Relaxed structures from a DFT study of these cases:
- methoxo(methyl)bis(methylcyclopentadienyl)hafnium adsorbed on a full inhibitor layer of trimethoxy(propyl)silane (bound by Si(nPr)(OMe)3 + H* → SiC5H13O2* + CH4O; 2.8 per nm²) on amorphous SiO2 with 4.1 OH per nm²
- the reaction O-[C5H13O2Si]* + Hf(MeCp)2Me(OMe) → O-Hf(MeCp)2(OMe)* + [C5H13O2Si]Me (Hf(MeCp)2Me(OMe) = methoxo(methyl)bis(methylcyclopentadienyl)hafnium) at a full inhibitor layer of trimethoxy(propyl)silane (bound by Si(nPr)(OMe)3 + H* → SiC5H13O2* + CH4O; 2.8 per nm²) on amorphous SiO2 with 4.1 OH per nm²
- the reaction O-H* + Hf(MeCp)2Me(OMe) → O-Hf(MeCp)2Me* + MeOH (Hf(MeCp)2Me(OMe) = methoxo(methyl)bis(methylcyclopentadienyl)hafnium) at a full inhibitor layer of trimethoxy(propyl)silane (bound by Si(nPr)(OMe)3 + H* → SiC5H13O2* + CH4O; 2.8 per nm²) on amorphous SiO2 with 4.1 OH per nm²
- the reaction O-H* + Hf(MeCp)2Me(OMe) → O-Hf(MeCp)2(OMe)* + CH4 (Hf(MeCp)2Me(OMe) = methoxo(methyl)bis(methylcyclopentadienyl)hafnium) at a full inhibitor layer of trimethoxy(propyl)silane (bound by Si(nPr)(OMe)3 + H* → SiC5H13O2* + CH4O; 2.8 per nm²) on amorphous SiO2 with 4.1 OH per nm²
- methoxo(methyl)bis(methylcyclopentadienyl)hafnium adsorbed on a full inhibitor layer of trimethoxy(propyl)silane (bound by Si(nPr)(OMe)3 + H* → SiC5H13O2* + CH4O; 2.8 per nm²), less one molecule per cell, on amorphous SiO2 with 4.1 OH per nm²
- the reaction O-H* + Hf(MeCp)2Me(OMe) → O-Hf(MeCp)2Me* + MeOH (Hf(MeCp)2Me(OMe) = methoxo(methyl)bis(methylcyclopentadienyl)hafnium) at a full inhibitor layer of trimethoxy(propyl)silane (bound by Si(nPr)(OMe)3 + H* → SiC5H13O2* + CH4O; 2.8 per nm²), less one molecule per cell, on amorphous SiO2 with 4.1 OH per nm²
- the reaction O-H* + Hf(MeCp)2Me(OMe) → O-Hf(MeCp)2(OMe)* + CH4 (Hf(MeCp)2Me(OMe) = methoxo(methyl)bis(methylcyclopentadienyl)hafnium) at a full inhibitor layer of trimethoxy(propyl)silane (bound by Si(nPr)(OMe)3 + H* → SiC5H13O2* + CH4O; 2.8 per nm²), less one molecule per cell, on amorphous SiO2 with 4.1 OH per nm²
- the reaction O-[C5H13O2Si]* + Hf(MeCp)2Me(OMe) → O-Hf(MeCp)2(OMe)* + [C5H13O2Si]Me (Hf(MeCp)2Me(OMe) = methoxo(methyl)bis(methylcyclopentadienyl)hafnium) at a full inhibitor layer of trimethoxy(propyl)silane (bound by Si(nPr)(OMe)3 + H* → SiC5H13O2* + CH4O; 2.8 per nm²), less one molecule per cell, on amorphous SiO2 with 4.1 OH per nm²

They can include metastable forms and reference structures, such as a clean host or a free molecule. Learned potentials proposed many of the starting structures, and made any amorphous part.

A slab (C29H68HfO67Si32), relaxed in r2SCAN+rVV10 with the first 34 atoms held:
197
Lattice="12.0481 0 0 -0.1842 12.0409 0 0 0 32.5" pbc="T T F"
H 6.495 8.504 6
H 1.397 2.37 6.221
H 5.891 4.253 6.189
H 11.44 11.547 6.236
O 0.269 11.591 6.618
O 0.771 2.226 6.933
O 8.161 3.645 7.092
H 10.633 4.226 7.212
Si 6.606 3.958 7.436
Si 6.571 8.685 7.449
Si 0.771 0.764 7.654
O 7.192 10.182 7.744
H 2.94 4.14 7.884
Si 9.444 3.98 8.027
O 5.941 2.668 8.148
O 7.549 7.546 8.092
O 5.076 8.57 8.086
O 2.237 0.405 8.21
O 6.488 5.182 8.481
O 9.145 0.083 8.704
O 11.695 0.874 8.784
O 9.067 5.368 8.81
O 3.884 10.753 8.875
O 9.703 2.679 8.951
Si 7.654 6.183 8.968
Si 7.948 10.878 9.001
Si 3.326 0.06 9.347
Si 10.2 1.178 9.301
Si 4.285 9.267 9.312
O 8.806 9.659 9.647
O 2.968 8.441 9.835
O 6.863 11.426 10.101
O 5.329 9.28 10.562
O 2.308 11.819 10.685
Si 3.014 4.306 9.335
O 2.986 5.896 9.521
O 4.473 1.165 9.665
Si 5.368 2.516 9.669
O 4.385 3.748 9.989
O 1.796 3.591 10.134
O 7.319 6.447 10.529
Si 2.816 7.042 10.62
O 6.554 2.626 10.794
O 10.352 1.089 10.898
Si 9.192 9.463 11.213
O 1.384 6.809 11.362
O 10.679 9.999 11.442
O 11.746 3.281 11.57
O 4.101 7.069 11.629
Si 1.317 3.34 11.663
O 9.016 7.952 11.732
Si 7.121 11.481 11.714
O 9.08 3.158 11.848
Si 10.503 2.321 11.934
Si 4.972 8.423 11.923
O 7.991 0.853 12.023
Si 7.615 2.415 12.007
Si 7.672 7.075 11.976
Si 1.961 0.326 12.098
O 8.166 10.334 12.099
O 1.977 1.951 12.207
O 0.261 11.888 12.252
O 6.406 7.963 12.513
O 1.76 4.586 12.628
Si 11.436 10.623 12.72
Si 1.197 6.112 12.839
O 5.898 11.353 12.77
O 4.017 9.336 12.858
O 7.983 5.961 13.085
O 0.376 9.427 13.179
O 2.658 11.653 13.243
O 10.783 1.791 13.42
O 7.107 2.757 13.502
H 9.393 3.857 13.575
O 11.813 5.991 13.59
O 1.964 7.219 13.775
O 10.377 11.214 13.806
Si 3.323 10.345 13.921
Si 1.141 8.552 14.305
H 4.854 7.565 14.423
Si 5.902 11.357 14.417
Si 10.325 0.651 14.478
O 9.382 4.201 14.478
Si 8.643 5.643 14.539
O 8.794 1.016 14.838
H 2.884 2.882 14.836
Si 7.429 1.918 14.893
O 9.743 6.767 14.932
O 2.298 9.524 14.87
O 4.439 10.9 14.918
O 6.274 0.79 14.999
O 6.927 10.273 15.028
Si 11.344 6.539 15.1
H 2.007 4.347 15.327
O 0.016 8.003 15.304
H 9.423 9.121 15.307
C 4.948 7.451 15.499
H 2.344 0.444 15.713
C 2.452 3.415 15.683
O 7.521 5.528 15.703
H 4.782 6.402 15.744
O 11.258 0.729 15.783
H 7.088 6.382 15.944
O 6.259 7.807 15.93
H 4.192 8.068 15.99
H 1.655 2.81 16.124
H 7.299 3.813 16.08
O 7.315 2.845 16.188
H 2.55 6.204 16.207
O 11.77 5.677 16.359
Si 6.75 9.328 16.364
C 9.43 9.426 16.351
H 9.6 10.5 16.396
H 10.666 3.305 16.518
O 3.499 3.682 16.614
O 0.126 10.529 16.612
C 2.478 0.411 16.796
H 10.227 8.907 16.872
O 8.207 9.112 17.006
H 3.244 1.137 17.07
H 2.629 11.453 17.078
Si 11.727 12.032 17.085
C 2.321 6.48 17.236
H 1.493 7.183 17.228
H 4.582 10.104 17.191
H 1.649 9.314 17.27
O 1.266 0.751 17.479
C 10.583 3.454 17.582
C 0.706 9.725 17.638
C 5.583 10.017 17.623
H 8.633 11.769 17.58
H 3.186 6.96 17.698
H 8.669 4.575 17.762
H 5.119 5.731 17.818
H 9.272 1.387 17.874
H 0.032 8.911 17.913
H 5.89 11.043 17.862
O 1.947 5.315 18.001
Si 3.238 4.21 18.14
C 9.536 4.139 18.235
C 9.298 0.387 18.309
H 0.405 2.567 18.378
Hf 11.602 5.525 18.411
H 0.925 10.303 18.544
C 10.568 11.993 18.541
C 11.532 3.091 18.562
H 5.583 4.256 18.602
C 4.827 5.054 18.628
O 10.464 7.041 18.608
H 5.251 8.14 18.63
H 2.228 2.055 18.879
H 8.447 7.315 18.893
C 5.516 9.169 18.898
H 10.579 10.962 18.921
H 9.46 8.736 19.168
H 11.182 0.564 19.341
C 2.778 2.874 19.339
C 9.408 7.652 19.296
H 7.458 0.712 19.415
H 6.507 9.11 19.36
H 2.041 7.639 19.457
H 3.508 9.769 19.452
C 8.482 0.377 19.596
C 9.799 4.164 19.628
H 3.711 2.464 19.736
C 11.052 3.533 19.824
C 4.504 9.708 19.9
C 4.899 5.79 19.977
H 5.828 6.368 20.003
H 8.256 11.415 20.031
H 4.089 6.524 20.052
C 1.235 7.396 20.132
H 2.199 3.241 20.187
H 7.98 5.124 20.207
H 4.78 10.714 20.226
H 8.926 1.045 20.339
H 1.41 5.205 20.431
C 0.751 6.067 20.442
H 9.47 7.421 20.362
C 8.848 4.653 20.67
H 11.548 3.394 20.773
H 4.429 9.074 20.786
C 0.528 8.305 20.894
H 0.625 9.384 20.854
H 5.614 4.095 21.128
C 4.858 4.881 21.199
H 8.488 3.811 21.268
H 3.888 4.401 21.323
H 9.3 5.371 21.353
C 11.833 6.251 21.497
C 11.677 7.601 21.747
H 11.335 5.454 22.032
H 5.055 5.452 22.108
H 10.007 8.881 22.23
C 10.737 8.23 22.723
H 10.183 7.474 23.282
H 11.271 8.852 23.447

A slab (C23H52HfO65Si31), relaxed in r2SCAN+rVV10 with the first 34 atoms held:
172
Lattice="12.0481 0 0 -0.1842 12.0409 0 0 0 32.5" pbc="T T F"
H 6.495 8.504 6
H 1.397 2.37 6.221
H 5.891 4.253 6.189
H 11.44 11.547 6.236
O 0.269 11.591 6.618
O 0.771 2.226 6.933
O 8.161 3.645 7.092
H 10.633 4.226 7.212
Si 6.606 3.958 7.436
Si 6.571 8.685 7.449
Si 0.771 0.764 7.654
O 7.192 10.182 7.744
H 2.94 4.14 7.884
Si 9.444 3.98 8.027
O 5.941 2.668 8.148
O 7.549 7.546 8.092
O 5.076 8.57 8.086
O 2.237 0.405 8.21
O 6.488 5.182 8.481
O 9.145 0.083 8.704
O 11.695 0.874 8.784
O 9.067 5.368 8.81
O 3.884 10.753 8.875
O 9.703 2.679 8.951
Si 7.654 6.183 8.968
Si 7.948 10.878 9.001
Si 3.326 0.06 9.347
Si 10.2 1.178 9.301
Si 4.285 9.267 9.312
O 8.806 9.659 9.647
O 2.968 8.441 9.835
O 6.863 11.426 10.101
O 5.329 9.28 10.562
O 2.308 11.819 10.685
Si 3.018 4.309 9.333
O 3.01 5.901 9.497
O 4.472 1.165 9.664
Si 5.366 2.516 9.665
O 4.386 3.748 9.988
O 1.803 3.61 10.147
O 7.308 6.464 10.519
Si 2.834 7.035 10.607
O 6.553 2.63 10.782
O 10.348 1.089 10.899
Si 9.201 9.472 11.212
O 1.399 6.792 11.334
O 10.682 10.022 11.456
O 11.746 3.28 11.551
O 4.116 7.059 11.616
Si 1.317 3.338 11.67
O 9.02 7.958 11.727
Si 7.121 11.479 11.718
O 9.068 3.169 11.826
Si 10.492 2.338 11.914
Si 4.978 8.415 11.924
O 7.973 0.861 12.026
Si 7.607 2.425 11.996
Si 7.671 7.086 11.962
Si 1.985 0.321 12.112
O 8.177 10.343 12.099
O 1.984 1.949 12.207
O 0.287 11.883 12.291
O 6.412 7.969 12.522
O 1.735 4.58 12.654
Si 11.429 10.639 12.747
Si 1.185 6.116 12.812
O 5.918 11.321 12.796
O 4.021 9.309 12.87
O 7.97 5.946 13.044
O 0.328 9.419 13.227
O 2.704 11.647 13.246
O 10.757 1.828 13.407
O 7.083 2.778 13.483
O 11.764 6.048 13.494
H 9.403 3.873 13.604
O 1.949 7.21 13.761
O 10.37 11.258 13.821
Si 3.345 10.327 13.932
Si 1.136 8.535 14.315
Si 5.925 11.348 14.444
Si 10.292 0.701 14.469
O 9.346 4.234 14.497
Si 8.608 5.678 14.513
O 8.755 1.046 14.822
H 4.702 7.491 14.819
Si 7.388 1.941 14.875
O 9.701 6.827 14.868
O 2.297 9.514 14.861
O 4.475 10.838 14.944
O 6.237 0.807 14.984
Si 11.298 6.542 15.015
O 7.002 10.333 15.093
O 0.032 7.958 15.331
H 9.584 9.228 15.295
H 1.806 2.114 15.656
O 7.479 5.586 15.668
O 11.195 0.838 15.784
H 7.077 6.443 15.946
C 4.907 7.602 15.885
H 2.522 0.518 15.989
H 7.266 3.843 16.07
O 6.289 7.909 16.089
O 7.256 2.874 16.166
O 11.648 5.557 16.203
H 4.265 8.385 16.293
C 9.588 9.502 16.347
C 2.187 1.455 16.443
H 2.26 4.711 16.354
H 4.685 6.662 16.391
Si 6.892 9.404 16.449
H 9.709 10.582 16.425
O 0.348 10.823 16.595
H 10.419 9.009 16.844
H 3.04 1.931 16.927
H 9.427 4.124 16.985
O 8.384 9.101 16.994
Si 11.974 0.226 17.073
H 2.309 7.289 17.112
H 2.165 10.109 17.28
O 1.18 1.219 17.431
C 2.21 5.072 17.37
H 4.851 10.369 17.428
H 0.743 9.071 17.593
C 1.108 10.099 17.559
H 8.727 11.798 17.674
H 9.318 1.448 17.802
C 2.226 6.435 17.769
C 5.879 10.208 17.771
H 11.457 2.658 17.889
H 6.29 11.213 17.936
C 9.854 4.199 17.971
H 8.579 6.887 18.129
Hf 11.933 5.591 18.204
C 9.387 0.494 18.328
H 1.913 3.21 18.546
C 10.922 3.403 18.451
C 2.019 4.284 18.518
C 10.859 0.111 18.558
H 7.448 5.633 18.624
H 1.017 10.535 18.562
O 11.388 7.405 18.659
C 8.387 6.126 18.888
H 5.439 8.435 18.931
H 10.721 11.129 18.947
C 9.488 5.118 18.974
H 9.914 8.785 19.054
C 5.877 9.427 19.092
C 2.09 6.492 19.176
H 11.275 0.749 19.345
H 6.909 9.253 19.414
H 7.569 0.874 19.45
C 10.756 8.28 19.543
H 1.847 8.599 19.498
C 8.607 0.587 19.631
C 1.927 5.166 19.632
C 11.208 3.811 19.774
H 8.246 6.634 19.842
H 11.46 9.044 19.897
H 4.074 10.329 19.889
C 2.149 7.705 20.04
C 10.347 4.888 20.084
C 5.111 10.157 20.188
H 8.425 11.672 20.164
H 9.049 1.34 20.289
H 11.958 3.386 20.421
H 10.366 7.753 20.422
H 3.17 7.866 20.399
H 5.562 11.132 20.389
H 1.799 4.877 20.665
H 1.505 7.606 20.915
H 10.322 5.434 21.017
H 5.104 9.591 21.123

A molecule (C6H16O2Si), relaxed in r2SCAN+rVV10:
25
C6H16O2Si
Si -0.262 -0.566 -0.19
C 1.519 1.689 1.641
C 2.105 0.361 1.175
C 1.544 -0.104 -0.176
H 0.435 1.63 1.756
H 1.944 1.997 2.597
H 1.73 2.479 0.915
H 3.193 0.454 1.106
H 1.918 -0.406 1.934
H 1.719 0.665 -0.938
H 2.089 -0.988 -0.526
C -1.223 1.812 -0.98
O -1.278 0.725 -0.072
H -2.157 2.369 -0.906
H -1.101 1.47 -2.014
H -0.396 2.485 -0.735
C -1.741 -1.76 -2.083
O -0.474 -1.295 -1.651
H -1.686 -1.958 -3.154
H -2.015 -2.689 -1.572
H -2.527 -1.018 -1.903
C -0.753 -1.666 1.22
H -0.636 -1.152 2.176
H -1.8 -1.962 1.135
H -0.145 -2.573 1.247
